Relaxed crystal structures

TaNiSi2 (Cmcm), relaxed in PBE:
{"group": "Cmcm", "cell": {"a": 3.438, "b": 16.955, "c": 3.818}, "sites": [["Ta", "4c", 0, 0.0817, 0.25], ["Ni", "4c", 0, 0.3324, 0.25], ["Si", "4c", 0, 0.4611, 0.25], ["Si", "4c", 0, 0.7411, 0.25]]}

NbNiB2 (Pnma), relaxed in r2SCAN:
{"group": "Pnma", "cell": {"a": 5.997, "b": 3.125, "c": 8.159}, "sites": [["Nb", "4c", 0.8679, 0.25, 0.1326], ["Ni", "4c", 0.5003, 0.25, 0.885], ["B", "4c", 0.8276, 0.25, 0.8314], ["B", "4c", 0.2608, 0.25, 0.0767]]}

NbNiAs2 (Pnma), relaxed in r2SCAN:
{"group": "Pnma", "cell": {"a": 5.838, "b": 3.527, "c": 12.631}, "sites": [["Nb", "4c", 0.2215, 0.25, 0.1313], ["Ni", "4c", 0.4395, 0.25, 0.9399], ["As", "4c", -0.0087, 0.25, 0.7394], ["As", "4c", 0.8092, 0.25, 0.033]]}

NbNiAs2 (Pnma), no spin, relaxed in r2SCAN:
{"group": "Pnma", "cell": {"a": 5.613, "b": 3.5, "c": 12.576}, "sites": [["Nb", "4c", -0.0076, 0.25, 0.8289], ["Ni", "4c", 0.4808, 0.25, 0.9118], ["As", "4c", 0.3527, 0.25, 0.1906], ["As", "4c", 0.8003, 0.25, 0.0371]]}

LuNiB2 (Pnma), relaxed in PBE:
{"group": "Pnma", "cell": {"a": 5.858, "b": 5.119, "c": 5.987}, "sites": [["Lu", "4c", 0.019, 0.25, 0.6639], ["Ni", "4c", 0.1868, 0.25, 0.1736], ["B", "8d", 0.3695, 0.0841, 0.4596]]}

VNiAs2 (Pnma), relaxed in r2SCAN:
{"group": "Pnma", "cell": {"a": 5.485, "b": 3.377, "c": 12.167}, "sites": [["V", "4c", 0.9958, 0.25, 0.8293], ["Ni", "4c", 0.4897, 0.25, 0.9115], ["As", "4c", 0.3377, 0.25, 0.1973], ["As", "4c", 0.8102, 0.25, 0.0391]]}

CrNiSi2 (P21), relaxed in PBE:
{"group": "P2_1", "cell": {"a": 4.58, "b": 4.467, "c": 4.608, "beta": 91}, "sites": [["Cr", "2a", 0.1219, 0.136, 0.9022], ["Ni", "2a", 0.3617, 0.8593, 0.398], ["Si", "2a", 0.8477, 0.8386, 0.5823], ["Si", "2a", 0.6354, 0.1537, 0.0869]]}

MoNiAs2 (P21/m), relaxed in PBE:
{"group": "P2_1/m", "cell": {"a": 5.729, "b": 3.421, "c": 6.322, "beta": 90.63}, "sites": [["Mo", "2e", 0.0047, 0.25, 0.1946], ["Ni", "2e", 0.5139, 0.25, 0.2853], ["As", "2e", 0.2216, 0.25, 0.5669], ["As", "2e", 0.6924, 0.25, 0.9124]]}

MoNiAs2 (P63/mmc), no spin, relaxed in r2SCAN:
{"group": "P6_3/mmc", "cell": {"a": 3.482, "c": 11.556}, "sites": [["Ni", "2a", 0, 0, 0], ["Mo", "2b", 0, 0, 0.25], ["As", "4f", "1/3", "2/3", 0.1128]]}

MoNiAs2 (P21/m), relaxed in r2SCAN:
{"group": "P2_1/m", "cell": {"a": 5.702, "b": 3.416, "c": 6.255, "beta": 90.6}, "sites": [["Mo", "2e", 0.0041, 0.25, 0.1969], ["Ni", "2e", 0.5129, 0.25, 0.2805], ["As", "2e", 0.2289, 0.25, 0.5698], ["As", "2e", 0.6947, 0.25, 0.9116]]}

ReNiAs2 (P21/m), no spin, relaxed in r2SCAN:
{"group": "P2_1/m", "cell": {"a": 5.782, "b": 3.288, "c": 6.215, "beta": 90.8}, "sites": [["Re", "2e", 0.0046, 0.25, 0.1938], ["Ni", "2e", 0.5201, 0.25, 0.2999], ["As", "2e", 0.2131, 0.25, 0.5615], ["As", "2e", 0.6903, 0.25, 0.9171]]}

ZrNiB2 (Pnma), relaxed in PBE:
{"group": "Pnma", "cell": {"a": 6.205, "b": 3.198, "c": 8.489}, "sites": [["Zr", "4c", 0.8673, 0.25, 0.1358], ["Ni", "4c", 0.4979, 0.25, 0.8873], ["B", "4c", 0.8216, 0.25, 0.8359], ["B", "4c", 0.2627, 0.25, 0.0767]]}

TaNiAs2 (Pnma), relaxed in r2SCAN:
{"group": "Pnma", "cell": {"a": 5.627, "b": 3.49, "c": 12.513}, "sites": [["Ta", "4c", 0.9941, 0.25, 0.8287], ["Ni", "4c", 0.475, 0.25, 0.9108], ["As", "4c", 0.35, 0.25, 0.1906], ["As", "4c", 0.8016, 0.25, 0.0357]]}
